Relaxed surfaces of GeAlTe (P-3m1)

Miller indices refer to the conventional cell with roughly a = 4.0 Å, c = 11.9 Å. A slab's termination, or an adsorbate's site, needn't be the most stable one. Unless it was free, the lattice is the bulk crystal's, which may come from another functional.

A (0001) slab (2 Al, 2 Ge and 2 Te atoms), relaxed in r2SCAN+rVV10:
6
Lattice="4.0367 0 0 -2.0184 3.4959 0 0 0 22.5826" pbc="T T F"
Te 0 2.331 7.145
Al 2.018 1.165 8.416
Ge 2.018 1.165 10.875
Ge 0 2.331 11.708
Al 0 2.331 14.167
Te 2.018 1.165 15.437
